Relaxed structures from a DFT study of interstitial Na at the stacking fault (4,1) on (0001) in SiC (P63mc); 4H polytype

They can include metastable forms, forms that only their symmetry keeps from distorting, and reference structures, such as a clean host or a free molecule. Many lattices were held, and may come from another functional. Learned potentials proposed many of the starting structures, and made any amorphous part.

A periodic cell with the fault and a point defect at one site (108 C, 1 Na and 108 Si atoms, charge +1), relaxed in r2SCAN:
217
Lattice="9.2277 -5.3276 0 0 10.6552 0 0 0 22.6585" pbc="T T T"
Si 7.689 -2.669 0.014
Si 3.077 -0.006 0.014
Si 6.151 -0.004 0.016
Si 1.539 2.659 0.012
Si 4.616 2.659 0.014
Si 7.69 2.659 0.016
Si 0 5.324 0.014
Si 3.078 5.324 0.014
Si 6.154 5.324 0.015
Si 1.539 7.985 0.016
Si 4.615 7.987 0.016
Si 0 10.649 0.014
C 7.691 -2.668 1.901
C 3.077 -0.004 1.901
C 6.152 -0.004 1.902
C 1.539 2.66 1.899
C 4.615 2.66 1.901
C 7.691 2.66 1.902
C 0.001 5.324 1.901
C 3.077 5.324 1.901
C 6.153 5.324 1.902
C 1.539 7.987 1.902
C 4.615 7.988 1.902
C 0.001 10.651 1.901
Si 4.614 -0.892 2.526
Si 7.69 -0.892 2.525
Si 0.001 1.772 2.524
Si 3.077 1.772 2.524
Si 6.152 1.772 2.526
Si 1.539 4.436 2.524
Si 4.615 4.436 2.525
Si 7.691 4.436 2.526
Si 0.001 7.099 2.526
Si 3.077 7.1 2.526
Si 6.153 7.1 2.526
Si 1.539 9.763 2.525
C 4.615 -0.891 4.409
C 7.69 -0.891 4.408
C 0.001 1.772 4.407
C 3.077 1.772 4.407
C 6.153 1.773 4.409
C 1.539 4.436 4.408
C 4.615 4.436 4.408
C 7.691 4.436 4.409
C 0.001 7.1 4.409
C 3.077 7.1 4.409
C 6.153 7.1 4.409
C 1.539 9.764 4.409
Si 6.153 -1.779 5.037
Si 1.539 0.885 5.036
Si 4.615 0.885 5.037
Si 7.691 0.884 5.037
Si 0.001 3.548 5.035
Si 3.077 3.548 5.036
Si 6.153 3.548 5.037
Si 1.539 6.212 5.037
Si 4.615 6.212 5.037
Si 7.691 6.212 5.037
Si 0.001 8.876 5.037
Si 3.077 8.876 5.037
C 6.153 -1.779 6.929
C 1.539 0.886 6.927
C 4.614 0.885 6.93
C 7.691 0.885 6.929
C 0.002 3.549 6.927
C 3.076 3.549 6.927
C 6.152 3.549 6.929
C 1.539 6.213 6.929
C 4.614 6.213 6.929
C 7.69 6.213 6.929
C 0.001 8.877 6.929
C 3.077 8.877 6.929
Si 1.539 -0.889 7.546
Si 4.615 -0.891 7.548
Si 7.692 -0.892 7.545
Si 0.001 1.773 7.547
Si 3.076 1.773 7.547
Si 6.153 1.773 7.548
Si 1.539 4.437 7.547
Si 4.613 4.436 7.546
Si 7.69 4.437 7.548
Si 0.001 7.101 7.548
Si 3.077 7.101 7.548
Si 6.152 7.1 7.548
C 1.538 -0.887 9.434
C 4.615 -0.891 9.438
C 7.694 -0.893 9.434
C 0.001 1.773 9.437
C 3.076 1.773 9.437
C 6.153 1.772 9.438
C 1.538 4.436 9.437
C 4.611 4.435 9.434
C 7.689 4.436 9.438
C 0.001 7.102 9.438
C 3.076 7.102 9.438
C 6.151 7.099 9.438
Si 7.69 -2.668 10.054
Si 3.077 -0.003 10.055
Si 6.158 -0.007 10.051
Si 1.538 2.661 10.058
Si 4.614 2.66 10.054
Si 7.69 2.66 10.059
Si 0.001 5.325 10.054
Si 3.075 5.325 10.055
Si 6.146 5.321 10.051
Si 1.538 7.995 10.051
Si 4.614 7.988 10.059
Si -0.001 10.653 10.055
C 7.689 -2.672 11.949
C 3.08 -0.002 11.95
C 6.167 -0.013 11.94
C 4.615 2.655 11.949
C 0.004 5.326 11.949
C 3.072 5.327 11.95
C 6.137 5.315 11.94
C 9.224 5.325 11.95
C 1.538 8.005 11.941
C 1.538 2.66 11.953
C 7.69 2.66 11.953
C 4.614 7.987 11.954
Si 4.635 0.872 12.539
Si 1.538 6.236 12.54
Si 7.669 6.199 12.539
Si 3.079 -1.775 12.571
Si 6.154 -1.785 12.571
Si 9.227 -1.779 12.566
Si 1.538 0.882 12.567
Si 7.696 0.884 12.571
Si 3.077 3.548 12.566
Si 6.149 3.542 12.571
Si 9.224 3.552 12.571
Si 4.608 6.212 12.571
C 4.692 0.838 14.428
C 7.612 6.166 14.428
C 1.538 6.301 14.428
C 3.083 -1.766 14.467
C 6.161 -1.794 14.467
C 9.226 -1.779 14.466
C 1.538 0.88 14.467
C 7.706 0.882 14.467
C 3.078 3.549 14.466
C 6.143 3.533 14.467
C 9.22 3.561 14.467
C 4.598 6.21 14.467
Si 9.084 -3.64 15.021
Si 3.22 1.688 15.021
Si 1.538 4.601 15.02
Si 4.633 -0.916 15.102
Si 7.688 -0.892 15.102
Si 6.182 1.766 15.103
Si 9.217 1.799 15.102
Si 4.616 4.436 15.103
Si 7.671 4.411 15.103
Si 3.087 7.127 15.102
Si 6.122 7.094 15.103
Si 1.538 9.76 15.103
Na 1.538 2.659 16.029
C 9.173 -3.589 17.011
C 4.618 -0.898 16.995
C 7.672 -0.883 16.999
C 3.131 1.739 17.011
C 6.158 1.77 16.995
C 9.225 1.777 16.995
C 4.633 4.445 16.999
C 7.686 4.43 16.995
C 1.538 4.499 17.011
C 3.079 7.105 16.995
C 6.146 7.098 16.995
C 1.538 9.74 16.999
Si 6.146 -1.785 17.636
Si 4.644 0.865 17.65
Si 7.69 0.89 17.636
Si 6.158 3.542 17.636
Si 9.221 3.543 17.636
Si 1.538 6.245 17.649
Si 4.614 6.218 17.636
Si 3.084 8.871 17.636
Si 9.171 -1.748 17.681
Si 1.538 0.816 17.681
Si 3.133 3.58 17.681
Si 7.66 6.193 17.65
C 6.152 -1.783 19.525
C 9.223 -1.779 19.543
C 1.539 0.877 19.543
C 4.623 0.878 19.533
C 7.692 0.884 19.525
C 3.081 3.549 19.543
C 6.152 3.545 19.525
C 9.226 3.548 19.525
C 1.538 6.22 19.532
C 4.612 6.212 19.525
C 7.682 6.206 19.533
C 3.078 8.875 19.525
Si 9.221 -3.562 20.162
Si 4.616 -0.896 20.16
Si 7.682 -0.888 20.165
Si 3.084 1.766 20.161
Si 6.156 1.771 20.16
Si 9.226 1.774 20.16
Si 1.539 4.444 20.162
Si 4.623 4.44 20.165
Si 7.688 4.431 20.16
Si 3.078 7.102 20.16
Si 6.149 7.098 20.16
Si 1.538 9.752 20.165
C 4.615 -0.894 22.039
C 7.688 -0.892 22.041
C 0 1.77 22.038
C 3.078 1.77 22.038
C 6.154 1.772 22.039
C 1.539 4.437 22.038
C 4.617 4.436 22.041
C 7.69 4.434 22.039
C 0 7.099 22.039
C 3.078 7.1 22.039
C 6.151 7.099 22.039
C 1.539 9.759 22.041

A periodic cell with the fault and a point defect at one site (108 C, 1 Na and 108 Si atoms, charge +1), relaxed in r2SCAN:
217
Lattice="9.2277 -5.3276 0 0 10.6552 0 0 0 22.6585" pbc="T T T"
Si 7.675 -2.672 0.018
Si 3.085 -0.016 0.018
Si 6.156 -0.008 0.011
Si 9.222 0.008 0.018
Si 4.628 2.656 0.018
Si 7.689 2.659 0.011
Si 3.081 5.336 0.017
Si 6.147 5.32 0.011
Si 9.218 5.311 0.018
Si 1.538 7.991 0.01
Si 4.614 7.986 0.011
Si 1.538 2.659 0.237
C 7.688 -2.668 1.909
C 3.076 -0.007 1.909
C 6.152 -0.005 1.901
C 9.226 -0.003 1.909
C 4.615 2.66 1.909
C 7.689 2.66 1.9
C 3.077 5.324 1.909
C 6.151 5.323 1.901
C 1.538 7.987 1.901
C 4.614 7.987 1.9
C 0 10.649 1.909
C 1.538 2.659 2.025
Si 4.617 -0.895 2.534
Si 7.687 -0.891 2.536
Si 6.155 1.77 2.534
Si 9.227 1.775 2.534
Si 4.616 4.437 2.536
Si 7.687 4.433 2.534
Si 3.076 7.103 2.534
Si 6.148 7.097 2.534
Si 1.538 9.759 2.537
Si 9.202 -3.571 2.57
Si 3.102 1.756 2.57
Si 1.538 4.465 2.569
C 9.221 -3.56 4.436
C 4.615 -0.893 4.416
C 7.689 -0.892 4.417
C 3.083 1.767 4.436
C 6.153 1.77 4.415
C 1.538 4.443 4.436
C 4.614 4.435 4.417
C 7.688 4.435 4.416
C 0 7.101 4.415
C 3.075 7.101 4.415
C 6.15 7.098 4.415
C 1.538 9.763 4.417
Si 6.152 -1.782 5.05
Si 7.691 0.884 5.05
Si 6.152 3.546 5.05
Si 9.226 3.548 5.05
Si 4.612 6.212 5.05
Si 3.077 8.875 5.049
Si 9.224 -1.778 5.058
Si 1.538 0.88 5.058
Si 4.621 0.88 5.058
Si 3.079 3.549 5.058
Si 1.538 6.219 5.058
Si 7.682 6.208 5.058
C 6.152 -1.78 6.938
C 9.227 -1.779 6.942
C 1.538 0.883 6.942
C 4.616 0.882 6.943
C 7.69 0.884 6.938
C 3.076 3.548 6.942
C 6.152 3.547 6.938
C 1.538 6.215 6.942
C 4.613 6.212 6.938
C 7.687 6.21 6.942
C -0.001 8.876 6.938
C 3.076 8.876 6.938
Si 9.226 -3.556 7.564
Si 4.614 -0.893 7.563
Si 7.689 -0.891 7.563
Si 3.077 1.771 7.564
Si 6.153 1.772 7.563
Si 1.538 4.437 7.564
Si 4.614 4.436 7.563
Si 7.689 4.435 7.563
Si -0.001 7.101 7.563
Si 3.076 7.101 7.563
Si 6.15 7.1 7.563
Si 1.538 9.763 7.563
C 4.613 -0.891 9.447
C 7.689 -0.89 9.447
C 0 1.773 9.448
C 3.076 1.773 9.447
C 6.152 1.773 9.447
C 1.538 4.437 9.447
C 4.614 4.437 9.447
C 7.69 4.436 9.447
C -0.001 7.101 9.447
C 3.076 7.1 9.447
C 6.151 7.101 9.447
C 1.538 9.764 9.447
Si 7.689 -2.667 10.069
Si 3.075 -0.003 10.069
Si 6.151 -0.003 10.069
Si 1.538 2.661 10.07
Si 4.613 2.661 10.069
Si 7.689 2.661 10.069
Si 0 5.324 10.069
Si 3.076 5.324 10.069
Si 6.152 5.325 10.069
Si 1.538 7.988 10.069
Si 4.613 7.988 10.069
Si 0 10.652 10.069
C 7.69 -2.666 11.957
C 3.075 -0.002 11.957
C 6.151 -0.002 11.956
C 1.538 2.661 11.958
C 4.613 2.661 11.957
C 7.689 2.661 11.955
C 0 5.324 11.957
C 3.075 5.324 11.957
C 6.152 5.326 11.956
C 1.538 7.988 11.955
C 4.614 7.989 11.955
C 0 10.653 11.957
Si 6.152 -1.778 12.573
Si 1.538 0.886 12.578
Si 4.613 0.886 12.576
Si 7.69 0.885 12.573
Si 0 3.549 12.578
Si 3.075 3.549 12.578
Si 6.151 3.549 12.573
Si 1.538 6.213 12.575
Si 4.613 6.213 12.573
Si 7.69 6.213 12.576
Si 0 8.877 12.573
Si 3.075 8.877 12.573
C 6.152 -1.779 14.461
C 1.538 0.885 14.47
C 4.614 0.885 14.466
C 7.69 0.885 14.461
C 0 3.549 14.47
C 3.076 3.549 14.47
C 6.151 3.549 14.461
C 1.538 6.214 14.466
C 4.613 6.213 14.461
C 7.689 6.212 14.466
C 0 8.877 14.461
C 3.076 8.877 14.461
Si 9.226 -3.556 15.091
Si 4.615 -0.894 15.082
Si 7.687 -0.889 15.086
Si 3.077 1.772 15.091
Si 6.155 1.774 15.082
Si 9.224 1.776 15.082
Si 1.538 4.439 15.091
Si 4.616 4.438 15.086
Si 7.689 4.433 15.082
Si 3.079 7.103 15.082
Si 6.148 7.102 15.082
Si 1.538 9.761 15.086
C 9.221 -3.56 16.994
C 4.617 -0.9 16.977
C 7.685 -0.889 16.98
C 3.082 1.768 16.994
C 6.161 1.773 16.977
C 9.222 1.779 16.977
C 1.538 4.444 16.994
C 4.618 4.439 16.98
C 7.686 4.428 16.977
C 3.081 7.107 16.977
C 6.142 7.101 16.977
C 1.538 9.758 16.98
Si 3.079 -1.776 17.608
Si 6.154 -1.784 17.608
Si 9.218 -1.774 17.601
Si 1.538 0.872 17.601
Si 4.637 0.871 17.575
Si 7.694 0.884 17.608
Si 6.149 3.543 17.608
Si 3.085 3.553 17.601
Si 9.225 3.552 17.608
Si 1.538 6.239 17.575
Si 4.609 6.212 17.608
Si 7.666 6.198 17.575
C 3.086 -1.764 19.509
C 6.16 -1.798 19.509
C 9.208 -1.769 19.493
C 4.712 0.827 19.471
C 1.538 0.86 19.493
C 7.709 0.884 19.509
C 6.143 3.53 19.509
C 3.095 3.559 19.493
C 9.217 3.563 19.509
C 4.594 6.212 19.509
C 7.592 6.155 19.471
C 1.538 6.324 19.471
Si 9.051 -3.658 20.059
Si 4.636 -0.924 20.143
Si 7.684 -0.89 20.142
Si 3.252 1.67 20.058
Si 6.19 1.767 20.143
Si 9.211 1.806 20.143
Si 4.619 4.438 20.142
Si 7.667 4.404 20.143
Si 1.537 4.638 20.058
Si 3.091 7.134 20.143
Si 6.113 7.095 20.143
Si 1.538 9.757 20.142
Na 1.538 2.659 20.79
C 4.621 -0.897 22.028
C 7.692 -0.895 22.032
C 6.159 1.766 22.028
C 4.611 4.433 22.032
C 7.682 4.431 22.028
C -0.001 7.107 22.028
C 3.076 7.107 22.027
C 6.144 7.094 22.028
C 1.538 9.766 22.032
C 9.2 -3.573 22.052
C 3.103 1.755 22.052
C 1.538 4.467 22.052

A periodic cell with the fault and a point defect at one site (108 C, 1 Na and 108 Si atoms, charge +1), relaxed in r2SCAN:
217
Lattice="9.2277 -5.3276 0 0 10.6552 0 0 0 22.6585" pbc="T T T"
Na 1.538 0.888 0.92
C 7.671 -2.653 1.892
C 3.131 -0.032 1.906
C 6.158 -0.001 1.889
C 9.226 0.006 1.889
C 1.538 2.727 1.905
C 4.633 2.675 1.892
C 7.686 2.659 1.889
C 3.078 5.334 1.889
C 6.146 5.327 1.889
C 9.173 5.296 1.906
C 1.538 7.969 1.892
C 4.618 7.986 1.889
Si 4.644 -0.905 2.539
Si 7.691 -0.88 2.524
Si 6.158 1.772 2.524
Si 9.221 1.773 2.524
Si 4.613 4.447 2.524
Si 7.66 4.423 2.539
Si 1.538 4.474 2.539
Si 3.083 7.1 2.524
Si 6.146 7.099 2.524
Si 9.17 -3.518 2.569
Si 3.134 1.809 2.569
Si 1.538 9.701 2.569
C 9.222 -3.548 4.426
C 4.622 -0.892 4.417
C 7.691 -0.886 4.407
C 3.081 1.779 4.426
C 6.152 1.774 4.407
C 9.226 1.777 4.407
C 1.538 4.45 4.416
C 4.612 4.441 4.407
C 7.681 4.435 4.417
C 3.078 7.105 4.407
C 6.152 7.102 4.407
C 1.538 9.762 4.426
Si 6.158 -1.779 5.049
Si 1.538 0.889 5.048
Si 7.69 0.888 5.045
Si 6.146 3.549 5.049
Si 1.538 6.223 5.049
Si 4.614 6.216 5.045
Si 3.085 -1.781 5.053
Si 4.623 0.883 5.053
Si 9.219 3.547 5.053
Si 0 3.562 5.053
Si 3.076 3.562 5.053
Si 7.681 6.211 5.053
C 3.077 -1.776 6.936
C 6.154 -1.777 6.935
C 1.538 0.889 6.932
C 4.615 0.887 6.936
C 7.689 0.889 6.932
C 0 3.554 6.936
C 3.075 3.554 6.936
C 6.149 3.551 6.935
C 9.225 3.552 6.936
C 1.537 6.22 6.934
C 4.613 6.216 6.932
C 7.688 6.215 6.936
Si 6.151 -3.552 7.562
Si 9.227 -3.551 7.56
Si 1.538 -0.888 7.56
Si 4.616 -0.889 7.562
Si 7.689 -0.886 7.562
Si 3.076 1.777 7.56
Si 6.152 1.776 7.562
Si 9.226 1.776 7.562
Si 1.537 4.443 7.562
Si 4.613 4.441 7.562
Si 7.687 4.439 7.562
Si 3.076 7.104 7.562
C 6.151 -3.551 9.444
C 1.537 -0.887 9.442
C 4.614 -0.888 9.443
C 7.689 -0.887 9.444
C 0 1.777 9.442
C 3.075 1.777 9.442
C 6.151 1.776 9.444
C 9.227 1.776 9.444
C 1.537 4.441 9.443
C 4.613 4.441 9.444
C 7.689 4.44 9.443
C 3.076 7.104 9.444
Si 4.613 -2.663 10.07
Si 7.689 -2.663 10.069
Si -0.001 0.001 10.068
Si 3.075 0.001 10.068
Si 6.151 0.001 10.07
Si 1.537 2.665 10.068
Si 4.613 2.665 10.069
Si 7.689 2.664 10.07
Si -0.001 5.328 10.07
Si 3.075 5.328 10.07
Si 6.151 5.328 10.07
Si 1.537 7.992 10.069
C 4.613 -2.663 11.955
C 7.689 -2.663 11.954
C 0 0.001 11.954
C 3.075 0.001 11.954
C 6.151 0.001 11.955
C 1.537 2.664 11.954
C 4.613 2.664 11.954
C 7.689 2.664 11.955
C -0.001 5.328 11.955
C 3.075 5.328 11.955
C 6.151 5.328 11.955
C 1.537 7.992 11.954
Si 7.69 -4.439 12.577
Si 3.075 -1.775 12.577
Si 6.151 -1.775 12.577
Si 1.537 0.888 12.577
Si 4.613 0.888 12.577
Si 7.689 0.888 12.576
Si 0 3.552 12.577
Si 3.075 3.552 12.577
Si 6.151 3.552 12.577
Si 1.537 6.216 12.577
Si 4.613 6.216 12.576
Si 0 8.88 12.577
C 7.69 -4.44 14.464
C 3.076 -1.775 14.464
C 6.152 -1.776 14.464
C 1.538 0.888 14.465
C 4.613 0.888 14.464
C 7.689 0.888 14.463
C 0 3.552 14.464
C 3.075 3.552 14.464
C 6.151 3.552 14.464
C 1.538 6.216 14.464
C 4.613 6.216 14.463
C 0 8.88 14.464
Si 6.152 -3.553 15.088
Si 1.538 -0.887 15.09
Si 4.614 -0.888 15.089
Si 7.69 -0.887 15.088
Si 0 1.776 15.09
Si 3.075 1.776 15.09
Si 6.151 1.775 15.088
Si 9.226 1.777 15.088
Si 1.538 4.44 15.089
Si 4.613 4.44 15.088
Si 7.689 4.44 15.089
Si 3.076 7.104 15.088
C 1.538 -0.888 16.986
C 4.616 -0.889 16.985
C 7.692 -0.887 16.982
C 0 1.776 16.986
C 3.076 1.776 16.986
C 6.151 1.774 16.982
C 9.226 1.777 16.982
C 1.538 4.442 16.985
C 4.612 4.441 16.982
C 7.688 4.438 16.985
C 3.078 7.105 16.982
C 6.152 7.101 16.982
Si 7.689 -4.44 17.604
Si 3.077 -1.776 17.605
Si 6.158 -1.779 17.6
Si 1.538 0.888 17.608
Si 4.614 0.887 17.604
Si 7.69 0.888 17.607
Si 6.146 3.548 17.6
Si 0 3.552 17.604
Si 3.076 3.552 17.604
Si 1.538 6.223 17.6
Si 4.614 6.216 17.607
Si -0.001 8.879 17.604
C 3.08 -1.774 19.503
C 6.167 -1.785 19.494
C 1.538 0.888 19.508
C 4.615 0.883 19.503
C 7.69 0.888 19.506
C 6.137 3.543 19.494
C 0.004 3.555 19.503
C 3.073 3.555 19.503
C 9.224 3.553 19.503
C 1.538 6.233 19.494
C 4.614 6.215 19.506
C 7.689 6.211 19.503
Si 9.226 -3.551 20.119
Si 4.635 -0.9 20.09
Si 7.695 -0.888 20.123
Si 3.077 1.777 20.119
Si 6.15 1.771 20.123
Si 9.225 1.78 20.123
Si 4.608 4.44 20.124
Si 7.669 4.428 20.09
Si 1.538 4.464 20.09
Si 3.079 7.108 20.123
Si 6.154 7.098 20.123
Si 1.538 9.766 20.119
C 9.225 -3.55 22.018
C 4.692 -0.933 21.979
C 7.706 -0.889 22.018
C 3.079 1.777 22.018
C 6.143 1.762 22.018
C 9.221 1.79 22.018
C 4.598 4.439 22.018
C 7.612 4.395 21.979
C 1.538 4.53 21.979
C 3.083 7.118 22.018
C 6.161 7.09 22.018
C 1.538 9.765 22.018
Si 3.221 -0.083 22.572
Si 1.538 2.831 22.573
Si 9.084 5.245 22.573
Si 7.688 -2.663 22.654
Si 6.182 -0.005 22.654
Si 9.217 0.028 22.654
Si 7.671 2.64 22.654
Si 4.616 2.665 22.654
Si 6.122 5.323 22.654
Si 3.087 5.356 22.654
Si 1.538 7.99 22.654
Si 4.633 7.968 22.654

A periodic cell with the fault and a point defect at one site (108 C, 1 Na and 108 Si atoms, charge +1), relaxed in r2SCAN:
217
Lattice="9.2277 -5.3276 0 0 10.6552 0 0 0 22.6585" pbc="T T T"
Si 4.613 -2.663 0.01
Si 7.69 -2.663 0.008
Si 0.001 0 0.006
Si 3.078 0 0.009
Si 6.153 0 0.01
Si 1.54 2.665 0.009
Si 4.616 2.665 0.01
Si 7.69 2.662 0.008
Si 0.001 5.326 0.01
Si 3.077 5.328 0.01
Si 6.151 5.328 0.008
Si 1.539 7.99 0.008
C 4.615 -2.664 1.897
C 7.691 -2.664 1.896
C 0.001 0 1.894
C 3.077 0 1.896
C 6.153 0 1.897
C 1.539 2.664 1.896
C 4.615 2.664 1.897
C 7.691 2.664 1.895
C 0.001 5.327 1.897
C 3.077 5.328 1.897
C 6.153 5.328 1.895
C 1.539 7.991 1.895
Si 6.153 -3.552 2.52
Si 1.539 -0.888 2.519
Si 4.615 -0.888 2.52
Si 7.691 -0.888 2.52
Si 0.001 1.776 2.519
Si 3.077 1.776 2.52
Si 6.153 1.776 2.521
Si 1.539 4.439 2.52
Si 4.615 4.44 2.52
Si 7.691 4.44 2.519
Si 0.001 7.103 2.52
Si 3.077 7.104 2.52
C 6.153 -3.552 4.403
C 1.539 -0.888 4.403
C 4.615 -0.888 4.404
C 7.691 -0.888 4.404
C 0.001 1.776 4.403
C 3.077 1.776 4.403
C 6.153 1.776 4.404
C 1.539 4.439 4.404
C 4.615 4.44 4.404
C 7.691 4.44 4.403
C 0.001 7.103 4.403
C 3.077 7.104 4.404
Si 7.691 -4.44 5.031
Si 3.077 -1.776 5.032
Si 6.153 -1.776 5.032
Si 1.539 0.888 5.031
Si 4.615 0.888 5.032
Si 7.691 0.888 5.032
Si 0.001 3.552 5.032
Si 3.077 3.552 5.032
Si 6.153 3.552 5.032
Si 1.539 6.215 5.032
Si 4.615 6.215 5.032
Si 0.001 8.88 5.031
C 7.691 -4.44 6.923
C 3.077 -1.776 6.924
C 6.153 -1.776 6.924
C 1.538 0.887 6.923
C 4.615 0.888 6.924
C 7.691 0.888 6.924
C 0.001 3.552 6.925
C 3.076 3.551 6.924
C 6.153 3.552 6.924
C 1.539 6.216 6.924
C 4.615 6.215 6.924
C 0.001 8.88 6.922
Si 6.154 -3.553 7.54
Si 1.539 -0.888 7.542
Si 4.615 -0.888 7.543
Si 7.691 -0.888 7.543
Si 0.001 1.775 7.542
Si 3.075 1.775 7.54
Si 6.152 1.775 7.543
Si 1.539 4.44 7.543
Si 4.614 4.439 7.543
Si 7.691 4.44 7.542
Si 0.001 7.105 7.54
Si 3.077 7.103 7.543
C 6.156 -3.554 9.429
C 1.538 -0.888 9.432
C 4.615 -0.889 9.433
C 7.691 -0.887 9.433
C 0.001 1.775 9.433
C 3.073 1.774 9.429
C 6.151 1.775 9.433
C 1.538 4.441 9.433
C 4.613 4.438 9.433
C 7.691 4.44 9.432
C 0.001 7.107 9.429
C 3.078 7.103 9.433
Si 4.621 -2.668 10.046
Si 7.691 -2.664 10.049
Si 3.077 -0.001 10.049
Si 1.538 2.664 10.049
Si 4.608 2.66 10.046
Si 7.69 2.664 10.049
Si 0.001 5.334 10.046
Si 6.153 5.326 10.049
Si 1.539 7.992 10.049
Si 0.001 0 10.052
Si 6.152 0 10.054
Si 3.077 5.327 10.054
C 4.629 -2.673 11.935
C 7.694 -2.661 11.944
C 0.001 0 11.947
C 3.077 -0.005 11.944
C 6.152 0 11.948
C 1.535 2.666 11.944
C 4.599 2.655 11.935
C 7.686 2.665 11.944
C 0.001 5.344 11.935
C 3.076 5.327 11.948
C 6.152 5.323 11.944
C 1.543 7.993 11.944
Si 3.097 -1.788 12.534
Si 6.132 3.539 12.534
Si 0.001 3.575 12.534
Si 7.689 -4.439 12.56
Si 6.158 -1.776 12.566
Si 1.54 0.888 12.56
Si 4.612 0.882 12.566
Si 7.687 0.892 12.566
Si 3.071 3.552 12.566
Si 1.542 6.22 12.566
Si 4.617 6.21 12.566
Si 0.001 8.878 12.56
C 3.155 -1.822 14.422
C 6.074 3.506 14.422
C 0 3.642 14.422
C 7.688 -4.438 14.46
C 6.168 -1.777 14.461
C 1.541 0.889 14.46
C 4.606 0.874 14.462
C 7.683 0.902 14.462
C 3.06 3.551 14.462
C 1.546 6.23 14.462
C 4.623 6.202 14.462
C 0.001 8.876 14.46
Si 1.683 -0.971 15.014
Si 0 1.942 15.015
Si 7.546 4.356 15.014
Si 6.15 -3.551 15.097
Si 4.645 -0.893 15.097
Si 7.679 -0.86 15.097
Si 3.079 1.777 15.097
Si 6.133 1.752 15.097
Si 4.584 4.435 15.097
Si 1.549 4.468 15.097
Si 0.001 7.101 15.097
Si 3.095 7.079 15.097
Na 0.001 -0.001 16.017
C 6.134 -3.541 16.993
C 1.594 -0.92 17.005
C 4.621 -0.889 16.989
C 7.688 -0.882 16.989
C 0.001 1.839 17.004
C 3.096 1.786 16.993
C 6.149 1.771 16.99
C 1.541 4.445 16.989
C 4.608 4.439 16.99
C 7.636 4.408 17.004
C 0.001 7.081 16.993
C 3.081 7.098 16.99
Si 3.106 -1.793 17.644
Si 6.153 -1.769 17.63
Si 4.621 0.883 17.63
Si 7.684 0.884 17.63
Si 6.123 3.535 17.644
Si 0.001 3.585 17.644
Si 3.076 3.559 17.63
Si 1.546 6.212 17.63
Si 4.608 6.211 17.63
Si 7.634 -4.407 17.674
Si 1.596 0.92 17.674
Si 0.001 8.813 17.675
C 7.686 -4.437 19.537
C 3.085 -1.781 19.527
C 6.154 -1.775 19.519
C 1.544 0.891 19.537
C 4.615 0.886 19.519
C 7.689 0.889 19.519
C 6.144 3.547 19.527
C 0.001 3.561 19.527
C 3.075 3.553 19.519
C 1.541 6.216 19.52
C 4.615 6.213 19.519
C 0.001 8.873 19.537
Si 6.144 -3.547 20.159
Si 1.546 -0.893 20.156
Si 4.618 -0.888 20.155
Si 7.689 -0.885 20.155
Si 0.001 1.784 20.156
Si 3.085 1.781 20.159
Si 6.151 1.773 20.155
Si 1.541 4.443 20.155
Si 4.611 4.44 20.155
Si 7.683 4.435 20.156
Si 0.001 7.093 20.159
Si 3.079 7.1 20.155
C 6.151 -3.55 22.035
C 1.54 -0.889 22.032
C 4.616 -0.887 22.034
C 7.69 -0.887 22.034
C 0.001 1.777 22.032
C 3.079 1.777 22.035
C 6.153 1.775 22.034
C 1.54 4.44 22.034
C 4.614 4.44 22.034
C 7.69 4.439 22.032
C 0.001 7.101 22.035
C 3.077 7.102 22.034
